Relaxed structures: R-3c Ti2O3(0001) on F-43m CdSe(110)

5 cells of Ti2O3(0001) on 4 of CdSe(110), with [10-10] along [1-10]; the film is strained by −2.0% and −4.0% in the plane and +3.9% along its normal. The learned potential PET-MAD placed the film on the substrate, for up to three pairs of terminations. DFT then relaxed up to 6 Å on each side of the interface, with the rest of the substrate held and the rest of the film rigid, and the same atoms of each slab alone.

The interface (44 Cd, 90 O, 44 Se and 60 Ti atoms), relaxed in r2SCAN+rVV10:
238
Lattice="-8.6421 0 0 -4.3211 -12.2218 0 0 0 50.4" pbc="T T F"
Se -10.797 -10.529 6.557
Se -6.476 -10.529 6.557
Se -6.476 -4.418 6.557
Se -2.155 -4.418 6.557
Cd -8.637 -11.743 7.289
Cd -4.316 -11.743 7.289
Cd -8.637 -5.632 7.289
Cd -4.316 -5.632 7.289
Cd -10.798 -9.151 8.782
Cd -6.477 -9.151 8.782
Cd -6.477 -3.04 8.782
Cd -2.156 -3.04 8.782
Se -8.639 -7.624 8.951
Se -4.318 -7.624 8.951
Se -8.639 -1.513 8.951
Se -4.318 -1.513 8.951
Se -10.798 -10.648 11.019
Se -6.477 -10.648 11.019
Se -6.477 -4.537 11.019
Se -2.156 -4.537 11.019
Cd -8.637 -12.181 11.108
Cd -4.316 -12.181 11.108
Cd -8.637 -6.07 11.108
Cd -4.316 -6.07 11.108
Cd -10.803 -9.166 13.214
Cd -6.482 -9.166 13.214
Se -8.642 -7.639 13.214
Se -4.321 -7.639 13.214
Cd -6.482 -3.056 13.214
Cd -2.16 -3.056 13.214
Se -8.642 -1.528 13.214
Se -4.321 -1.528 13.214
Se -10.803 -10.694 15.374
Se -6.482 -10.694 15.374
Cd -8.642 -6.111 15.374
Cd -4.321 -6.111 15.374
Se -6.482 -4.583 15.374
Se -2.16 -4.583 15.374
Cd -4.321 0 15.374
Cd 0 0 15.374
Cd -10.803 -9.166 17.535
Cd -6.482 -9.166 17.535
Se -8.642 -7.639 17.535
Se -4.321 -7.639 17.535
Cd -6.482 -3.056 17.535
Cd -2.16 -3.056 17.535
Se -8.642 -1.528 17.535
Se -4.321 -1.528 17.535
Se -10.803 -10.694 19.695
Se -6.482 -10.694 19.695
Cd -8.642 -6.111 19.695
Cd -4.321 -6.111 19.695
Se -6.482 -4.583 19.695
Se -2.16 -4.583 19.695
Cd -4.321 0 19.695
Cd 0 0 19.695
Cd -10.803 -9.166 21.856
Cd -6.482 -9.166 21.856
Se -8.642 -7.639 21.856
Se -4.321 -7.639 21.856
Cd -6.482 -3.056 21.856
Cd -2.16 -3.056 21.856
Se -8.642 -1.528 21.856
Se -4.321 -1.528 21.856
Se -6.484 -10.758 23.949
Cd -12.934 -12.195 23.978
Se -10.757 -10.72 24.042
Cd -8.627 -6.03 23.966
Cd -4.324 -6.05 23.965
Se -2.165 -4.552 24.039
Se -6.461 -4.488 24.082
Cd -4.302 -0.076 24.054
Cd -6.455 -9.132 25.98
Se -8.625 -7.656 26.027
Se -4.302 -7.644 26.043
Cd -6.386 -2.737 26.113
Se -8.742 -1.585 26.08
Cd -10.791 -9.137 26.208
Se -4.082 -1.483 26.315
Cd -2.114 -3.35 26.406
Se -10.873 -11.007 28.174
Se -2.138 -5.439 28.211
Cd -8.335 -11.823 28.264
Se -6.474 -4.158 28.33
Cd -0.974 -0.492 28.28
Cd -7.978 -6.605 28.408
Cd -4.957 -6.613 28.448
Se -6.41 -9.992 28.476
Ti -6.475 -8.194 30.461
Ti -10.819 -10.623 30.595
Ti -2.166 -5.674 30.622
Ti -6.467 -3.356 30.623
Ti -2.149 -0.843 30.747
O -3.693 -9.876 31.274
O -9.352 -9.784 31.311
O -7.953 -7.469 31.34
O -10.791 -7.395 31.278
O -3.703 -4.995 31.35
O -7.971 -2.554 31.293
O -5.007 -2.456 31.312
O -6.449 -0.054 31.33
O -3.713 -0.038 31.295
O -5.072 -7.358 31.391
O -6.443 -4.975 31.439
O -9.335 -4.906 31.379
O -2.114 -2.553 31.362
O -0.7 -0.013 31.439
O -6.435 -9.833 31.491
Ti -7.937 -10.614 32.386
Ti -3.626 -8.238 32.362
Ti -7.95 -5.824 32.404
Ti -3.609 -3.334 32.401
Ti -7.896 -0.926 32.404
Ti -9.386 -8.15 32.527
Ti -5.032 -10.581 32.598
Ti -5.046 -5.775 32.615
Ti -9.325 -3.277 32.602
Ti -5.099 -0.877 32.555
O -12.261 -11.516 33.673
O -9.298 -11.453 33.673
O -6.564 -11.398 33.672
O -7.995 -9.052 33.691
O -10.895 -8.958 33.658
O -4.967 -8.971 33.737
O -9.304 -6.559 33.714
O -3.619 -6.634 33.669
O -6.558 -6.506 33.701
O -7.952 -4.187 33.684
O -4.973 -4.102 33.701
O -2.229 -4.06 33.677
O -3.631 -1.732 33.66
O -0.657 -1.655 33.726
O -6.554 -1.62 33.718
Ti -10.803 -10.627 34.701
Ti -6.512 -8.208 34.714
Ti -2.169 -5.743 34.713
Ti -6.483 -3.314 34.723
Ti -2.19 -0.857 34.708
Ti -7.951 -10.627 35.006
Ti -3.624 -8.186 35.029
Ti -7.952 -5.747 35.026
Ti -3.619 -3.294 35.018
Ti -7.954 -0.855 35.033
O -10.818 -12.196 36.047
O -9.461 -9.872 36.04
O -6.497 -9.751 36.047
O -5.14 -7.428 36.04
O -10.818 -7.307 36.047
O -9.461 -4.983 36.04
O -6.497 -4.863 36.047
O -5.14 -2.539 36.04
O -2.176 -2.418 36.047
O -0.819 -0.094 36.04
O -3.539 -9.869 36.05
O -7.86 -7.425 36.05
O -3.539 -4.981 36.05
O -7.86 -2.536 36.05
O -3.539 -0.092 36.05
Ti -5.057 -10.631 37.096
Ti -9.378 -8.187 37.096
Ti -5.057 -5.742 37.096
Ti -9.378 -3.298 37.096
Ti -5.057 -0.853 37.096
Ti -10.825 -10.633 37.383
Ti -6.503 -8.188 37.383
Ti -2.183 -5.744 37.383
Ti -6.503 -3.3 37.383
Ti -2.182 -0.855 37.383
O -9.381 -11.516 38.427
O -12.346 -11.401 38.424
O -6.42 -11.398 38.44
O -5.06 -9.072 38.427
O -10.741 -8.954 38.44
O -8.025 -8.957 38.424
O -9.381 -6.627 38.427
O -6.42 -6.51 38.44
O -3.704 -6.512 38.424
O -5.06 -4.183 38.427
O -8.025 -4.068 38.424
O -2.099 -4.065 38.44
O -0.739 -1.739 38.427
O -6.42 -1.621 38.44
O -3.704 -1.624 38.424
Ti -7.937 -10.644 39.496
Ti -3.616 -8.2 39.496
Ti -7.937 -5.756 39.496
Ti -3.616 -3.311 39.496
Ti -7.937 -0.867 39.496
Ti -5.044 -10.618 39.758
Ti -9.365 -8.174 39.758
Ti -5.044 -5.729 39.758
Ti -9.365 -3.285 39.758
Ti -5.044 -0.841 39.758
O -9.285 -9.873 40.848
O -6.534 -9.827 40.813
O -3.551 -9.801 40.778
O -10.855 -7.383 40.813
O -7.872 -7.357 40.778
O -4.963 -7.428 40.848
O -9.285 -4.984 40.848
O -6.534 -4.938 40.813
O -3.551 -4.912 40.778
O -7.872 -2.468 40.778
O -4.963 -2.54 40.848
O -2.213 -2.494 40.813
O -0.642 -0.095 40.848
O -6.534 -0.05 40.813
O -3.551 -0.024 40.778
Ti -10.784 -10.55 41.964
Ti -6.463 -8.105 41.964
Ti -2.141 -5.661 41.964
Ti -6.462 -3.216 41.964
Ti -2.142 -0.772 41.964
Ti -7.815 -10.691 42.089
Ti -3.494 -8.247 42.089
Ti -7.815 -5.803 42.089
Ti -3.494 -3.358 42.089
Ti -7.815 -0.914 42.089
O -6.396 -11.46 43.246
O -12.084 -11.438 43.18
O -9.326 -11.375 43.152
O -10.717 -9.016 43.246
O -7.763 -8.993 43.18
O -5.005 -8.931 43.152
O -6.396 -6.572 43.246
O -9.326 -6.486 43.152
O -3.442 -6.549 43.18
O -7.763 -4.104 43.18
O -2.075 -4.127 43.246
O -5.005 -4.042 43.152
O -6.396 -1.683 43.246
O -3.442 -1.66 43.18
O -0.684 -1.597 43.152
Ti -4.918 -10.603 43.789
Ti -9.239 -8.159 43.789
Ti -4.918 -5.715 43.789
Ti -9.239 -3.27 43.789
Ti -4.918 -0.826 43.789

The strained slab of R-3c Ti2O3(0001) alone (90 O and 60 Ti atoms), relaxed in r2SCAN+rVV10:
150
Lattice="-8.6421 0 0 -4.3211 -12.2218 0 0 0 26.88" pbc="T T F"
Ti -6.417 -3.4 6.93
Ti -6.36 -8.151 6.972
Ti -2.082 -5.345 6.972
O -2.068 -3.113 6.979
Ti -10.685 -10.559 7.1
Ti -2.105 -1.254 7.199
O -9.073 -9.746 7.442
O -6.323 -9.874 7.535
O -3.68 -9.855 7.501
O -10.663 -7.13 7.531
O -7.891 -2.538 7.515
O -4.975 -2.494 7.506
O -7.87 -7.391 7.606
O -4.89 -7.354 7.626
O -6.331 -5.072 7.636
O -9.065 -4.911 7.619
O -6.374 -0.075 7.647
O -3.548 -0.082 7.616
O -0.711 -0.048 7.627
O -3.735 -4.971 7.654
Ti -7.754 -10.651 8.6
Ti -3.35 -8.247 8.563
Ti -3.403 -3.244 8.582
Ti -7.914 -0.904 8.605
Ti -9.423 -8.234 8.676
Ti -7.8 -5.784 8.708
Ti -9.447 -3.253 8.686
Ti -4.971 -10.679 8.804
Ti -4.861 -0.967 8.773
Ti -4.934 -5.781 8.906
O -12.171 -11.557 9.919
O -9.193 -11.454 9.877
O -6.447 -11.443 9.944
O -7.855 -9.123 9.886
O -4.835 -9.009 9.906
O -3.515 -6.694 9.935
O -9.193 -6.615 9.923
O -7.83 -4.213 9.935
O -4.862 -4.108 9.941
O -2.147 -4.127 9.945
O -6.448 -1.661 9.875
O -10.764 -8.965 10.009
O -6.419 -6.552 9.983
O -9.133 -1.729 9.998
O -3.614 -1.787 10.063
Ti -10.677 -10.704 10.921
Ti -6.387 -8.299 10.923
Ti -10.679 -5.807 10.93
Ti -6.418 -3.347 10.924
Ti -2.039 -0.941 10.936
Ti -7.838 -10.703 11.251
Ti -3.517 -8.241 11.289
Ti -7.835 -5.807 11.268
Ti -3.505 -3.367 11.294
Ti -7.812 -0.902 11.254
O -12.061 -9.932 12.287
O -9.341 -9.935 12.277
O -6.377 -9.814 12.284
O -7.74 -7.488 12.287
O -5.02 -7.49 12.277
O -10.698 -7.37 12.284
O -9.341 -5.046 12.277
O -3.419 -5.043 12.287
O -6.377 -4.925 12.284
O -7.74 -2.599 12.287
O -5.02 -2.602 12.277
O -2.056 -2.481 12.284
O -3.419 -0.155 12.287
O -0.699 -0.157 12.277
O -6.377 -0.037 12.284
Ti -4.936 -10.694 13.333
Ti -9.258 -8.249 13.333
Ti -4.936 -5.805 13.333
Ti -9.258 -3.361 13.333
Ti -4.936 -0.916 13.333
Ti -10.704 -10.696 13.62
Ti -6.383 -8.251 13.62
Ti -2.062 -5.807 13.62
Ti -6.383 -3.362 13.62
Ti -2.062 -0.918 13.62
O -9.261 -11.579 14.665
O -12.226 -11.464 14.661
O -6.299 -11.461 14.677
O -4.94 -9.134 14.665
O -10.62 -9.017 14.677
O -7.904 -9.02 14.661
O -9.261 -6.69 14.665
O -6.299 -6.573 14.677
O -3.583 -6.575 14.661
O -4.94 -4.246 14.665
O -7.904 -4.131 14.661
O -1.978 -4.128 14.677
O -9.261 -1.801 14.665
O -6.299 -1.684 14.677
O -3.583 -1.686 14.661
Ti -7.816 -10.707 15.733
Ti -3.495 -8.263 15.733
Ti -7.816 -5.818 15.733
Ti -3.495 -3.374 15.733
Ti -7.816 -0.93 15.733
Ti -4.924 -10.681 15.996
Ti -9.245 -8.236 15.996
Ti -4.924 -5.792 15.996
Ti -9.245 -3.348 15.996
Ti -4.924 -0.903 15.996
O -12.073 -9.864 17.015
O -7.752 -7.42 17.015
O -3.43 -4.975 17.015
O -7.752 -2.531 17.015
O -3.43 -0.087 17.015
O -9.164 -9.935 17.085
O -6.414 -9.89 17.05
O -4.843 -7.491 17.085
O -10.735 -7.446 17.05
O -9.164 -5.047 17.085
O -6.414 -5.001 17.05
O -4.843 -2.603 17.085
O -2.093 -2.557 17.05
O -0.522 -0.158 17.085
O -6.414 -0.112 17.05
Ti -10.663 -10.612 18.201
Ti -6.342 -8.168 18.201
Ti -10.663 -5.724 18.201
Ti -6.342 -3.279 18.201
Ti -2.021 -0.835 18.201
Ti -7.694 -10.754 18.326
Ti -3.373 -8.31 18.326
Ti -7.694 -5.866 18.326
Ti -3.373 -3.421 18.326
Ti -7.694 -0.977 18.326
O -11.963 -11.5 19.417
O -9.206 -11.438 19.389
O -7.642 -9.056 19.417
O -4.885 -8.993 19.389
O -3.321 -6.612 19.417
O -9.206 -6.549 19.389
O -7.642 -4.167 19.417
O -4.885 -4.104 19.389
O -9.206 -1.66 19.389
O -3.321 -1.723 19.417
O -6.276 -11.523 19.483
O -10.597 -9.079 19.483
O -6.276 -6.635 19.483
O -1.955 -4.19 19.483
O -6.276 -1.746 19.483
Ti -4.798 -10.666 20.026
Ti -9.119 -8.222 20.026
Ti -4.798 -5.777 20.026
Ti -9.119 -3.333 20.026
Ti -4.798 -0.889 20.026
